Relaxed structures: Cmcm SrSn(001) on R3m Ga3PO7(11-20)

1 cell of SrSn(001) on 1 of Ga3PO7(11-20), with [100] along [1-10-1]; the film is strained by +3.8% and −3.4% in the plane and +0.1% along its normal. The learned potential PET-MAD placed the film on the substrate, for up to three pairs of terminations. DFT then relaxed up to 6 Å on each side of the interface, with the rest of the substrate held and the rest of the film rigid, and the same atoms of each slab alone.

The interface (15 Ga, 35 O, 5 P, 6 Sn and 6 Sr atoms), relaxed in r2SCAN+rVV10:
67
Lattice="5.0784 0 0 -2.1013 6.041 0 0 0 46.08" pbc="T T F"
O -1.834 5.592 7
O 2.529 2.172 7.32
Ga 4.08 0.81 7.476
O 0.578 3.773 7.767
P 1.433 2.618 8.329
Ga -0.601 5.201 8.329
O 0.347 1.507 8.622
O 3.062 0.136 8.843
O 2.009 2.864 9.723
O -1.537 5.067 10.013
Ga 4.318 0.369 10.234
Ga 3.219 3.46 11
O -0.625 2.02 11.094
O 1.076 5.498 11.361
O 1.142 0.465 12.566
Ga 0.545 2.241 12.566
O 2.166 3.157 12.566
O -0.524 4.089 12.566
P 0.172 5.502 12.566
O 1.004 5.539 13.83
O -0.585 2.01 14.065
Ga 3.234 3.419 14.105
Ga 4.285 0.398 14.973
O -1.635 5.03 15.013
O 2.054 2.518 15.248
O 3.217 0.136 16.511
O 0.526 1.068 16.511
P 1.223 2.481 16.511
O 0.091 3.485 16.511
Ga -0.505 5.261 16.511
O 2.054 2.518 17.775
Ga 4.285 0.398 18.05
O -1.635 5.03 18.01
Ga 3.234 3.419 18.918
O -0.585 2.01 18.958
O 1.004 5.539 19.193
O 1.142 0.465 20.456
Ga 0.545 2.241 20.456
O 2.166 3.157 20.456
O -0.524 4.089 20.456
P 0.172 5.502 20.456
O 0.976 5.545 21.741
O -0.6 1.982 21.923
Ga 3.265 3.435 21.975
O -1.692 5.073 22.841
Ga 4.228 0.418 22.914
O 2.2 2.496 23.217
O -0.034 3.447 24.113
P 1.162 2.52 24.317
Ga -0.594 5.325 24.32
O 0.538 1.101 24.404
O 1.135 5.986 24.474
O 1.741 2.89 25.708
O -1.442 4.88 25.877
Ga 1.852 5.106 26.073
Sr -0.894 2.703 26.627
Sn 0.679 5.973 28.191
Sn 0.808 3.869 30.11
Sr 0.341 0.424 30.238
Sr 3.217 3.134 32.428
Sn 0.764 5.673 32.449
Sr 0.366 0.354 34.737
Sn 0.675 3.793 34.736
Sn 0.744 5.615 37.042
Sr 3.188 3.067 37.064
Sr 0.338 0.293 39.378
Sn 0.698 3.88 39.363

The slab of R3m Ga3PO7(11-20) alone (15 Ga, 35 O and 5 P atoms), relaxed in r2SCAN+rVV10:
55
Lattice="5.0784 0 0 -2.1013 6.041 0 0 0 32" pbc="T T F"
O -1.834 5.592 6.526
O 2.529 2.172 6.846
Ga 4.08 0.81 7.002
O 0.578 3.773 7.293
P 1.433 2.618 7.856
Ga -0.601 5.201 7.855
O 0.347 1.507 8.148
O 3.062 0.136 8.369
O 2.009 2.864 9.249
O -1.537 5.067 9.539
Ga 4.318 0.369 9.76
Ga 3.219 3.46 10.526
O -0.625 2.02 10.62
O 1.076 5.498 10.888
O 1.142 0.465 12.092
Ga 0.545 2.241 12.092
O 2.166 3.157 12.092
O -0.524 4.089 12.092
P 0.172 5.502 12.092
O 1.004 5.539 13.356
O -0.585 2.01 13.591
Ga 3.234 3.419 13.631
Ga 4.285 0.398 14.499
O -1.635 5.03 14.539
O 2.054 2.518 14.774
O 3.217 0.136 16.038
O 0.526 1.068 16.038
P 1.223 2.481 16.038
O 0.091 3.485 16.038
Ga -0.505 5.261 16.038
O 2.054 2.518 17.301
O -1.635 5.03 17.536
Ga 4.285 0.398 17.576
Ga 3.234 3.419 18.444
O -0.585 2.01 18.484
O 1.004 5.539 18.719
O 1.142 0.465 19.983
Ga 0.545 2.241 19.983
O 2.166 3.157 19.983
O -0.524 4.089 19.983
P 0.172 5.502 19.983
O 0.941 5.557 21.293
O -0.639 1.925 21.366
Ga 3.271 3.394 21.51
Ga 4.223 0.442 22.435
O 3.287 5.01 22.448
O 2.291 2.362 22.752
O 0.083 3.517 23.243
P 1.113 2.509 23.724
O 0.518 1.098 23.829
Ga -0.517 5.271 23.799
O 1.184 5.928 24.06
Ga 2.185 4.742 25.04
O 1.611 3.009 25.111
O -1.221 4.937 25.459

The strained slab of Cmcm SrSn(001) alone (6 Sn and 6 Sr atoms), relaxed in r2SCAN+rVV10:
12
Lattice="5.0784 0 0 -2.1013 6.041 0 0 0 25.6" pbc="T T F"
Sr 4.511 1.337 6.929
Sn -0.198 4.95 7.003
Sn 1.935 0.599 9.339
Sr 2.289 4.1 9.293
Sr 4.529 1.354 11.639
Sn -0.211 4.851 11.641
Sn 1.963 0.685 13.931
Sr 2.272 4.124 13.931
Sn -0.207 4.903 16.236
Sr 4.529 1.411 16.258
Sn 1.94 0.598 18.557
Sr 2.3 4.184 18.572

The interface (15 Ga, 35 O, 5 P, 6 Sn and 6 Sr atoms), relaxed in r2SCAN+rVV10:
67
Lattice="5.0784 0 0 -2.1013 6.041 0 0 0 46.08" pbc="T T F"
O -1.137 5.158 7.028
O 1.837 2.683 7.372
Ga 3.347 3.604 7.433
O -0.274 3.301 8.622
O 3.316 0.133 8.749
P 1.054 2.513 8.723
Ga -0.42 5.542 8.724
O 0.621 1.079 8.849
O 1.909 2.976 9.865
Ga 4.298 0.363 10.238
O -1.54 5.052 10.215
Ga 3.253 3.471 11.15
O -0.617 2.017 11.172
O 1.045 5.531 11.445
O 1.142 0.465 12.674
Ga 0.545 2.241 12.674
O 2.166 3.157 12.674
O -0.524 4.089 12.674
P 0.172 5.502 12.674
O 1.004 5.539 13.938
O -0.585 2.01 14.172
Ga 3.234 3.419 14.212
Ga 4.285 0.398 15.081
O -1.635 5.03 15.121
O 2.054 2.518 15.356
O 3.217 0.136 16.619
O 0.526 1.068 16.619
P 1.223 2.481 16.619
O 0.091 3.485 16.619
Ga -0.505 5.261 16.619
O 2.054 2.518 17.882
O -1.635 5.03 18.117
Ga 4.285 0.398 18.157
Ga 3.234 3.419 19.026
O -0.585 2.01 19.066
O 1.004 5.539 19.301
O 1.142 0.465 20.564
Ga 0.545 2.241 20.564
O 2.166 3.157 20.564
O -0.524 4.089 20.564
P 0.172 5.502 20.564
O 1.018 5.532 21.82
O -0.604 2.007 22.076
Ga 3.259 3.454 22.073
Ga 4.252 0.388 23.024
O -1.634 5.03 23.049
O 1.958 2.679 23.163
O 3.201 0.11 24.525
O 0.574 1.115 24.474
P 1.215 2.52 24.452
Ga -0.518 5.309 24.528
O 0.036 3.458 24.7
O 2.176 2.607 25.681
O -1.389 5.25 26.215
Sr 4.141 1.189 26.471
Ga 2.296 4.044 26.96
Sn -0.285 4.446 27.974
Sn 1.818 0.586 29.864
Sr 2.223 3.987 30.076
Sr 4.43 1.266 32.153
Sn -0.311 4.767 32.197
Sn 1.87 0.609 34.472
Sr 2.179 4.049 34.472
Sr 4.436 1.336 36.799
Sn -0.301 4.828 36.778
Sn 1.847 0.522 39.099
Sr 2.207 4.109 39.114

The slab of R3m Ga3PO7(11-20) alone (15 Ga, 35 O and 5 P atoms), relaxed in r2SCAN+rVV10:
55
Lattice="5.0784 0 0 -2.1013 6.041 0 0 0 33.6" pbc="T T F"
O -1.137 5.158 7.287
O 1.837 2.683 7.632
Ga 3.347 3.604 7.692
O -0.274 3.301 8.881
O 3.316 0.133 9.008
P 1.054 2.513 8.982
Ga -0.42 5.542 8.983
O 0.621 1.079 9.108
O 1.909 2.976 10.124
Ga 4.298 0.363 10.498
O -1.54 5.052 10.474
O -0.617 2.017 11.432
Ga 3.253 3.471 11.409
O 1.045 5.531 11.704
O 1.142 0.465 12.934
Ga 0.545 2.241 12.934
O 2.166 3.157 12.934
O -0.524 4.089 12.934
P 0.172 5.502 12.934
O 1.004 5.539 14.197
O -0.585 2.01 14.432
Ga 3.234 3.419 14.472
Ga 4.285 0.398 15.34
O -1.635 5.03 15.38
O 2.054 2.518 15.615
O 3.217 0.136 16.878
O 0.526 1.068 16.878
P 1.223 2.481 16.878
O 0.091 3.485 16.878
Ga -0.505 5.261 16.878
O 2.054 2.518 18.142
Ga 4.285 0.398 18.417
O -1.635 5.03 18.377
O -0.585 2.01 19.325
Ga 3.234 3.419 19.285
O 1.004 5.539 19.56
O 1.142 0.465 20.823
Ga 0.545 2.241 20.823
O 2.166 3.157 20.823
O -0.524 4.089 20.823
P 0.172 5.502 20.823
O 0.94 5.557 22.134
O -0.638 1.925 22.207
Ga 3.271 3.394 22.351
Ga 4.223 0.442 23.276
O 3.287 5.01 23.289
O 2.292 2.362 23.594
O 0.085 3.517 24.083
P 1.113 2.509 24.566
Ga -0.517 5.271 24.64
O 0.519 1.098 24.669
O 1.185 5.928 24.901
Ga 2.186 4.742 25.881
O 1.611 3.01 25.952
O -1.22 4.937 26.299
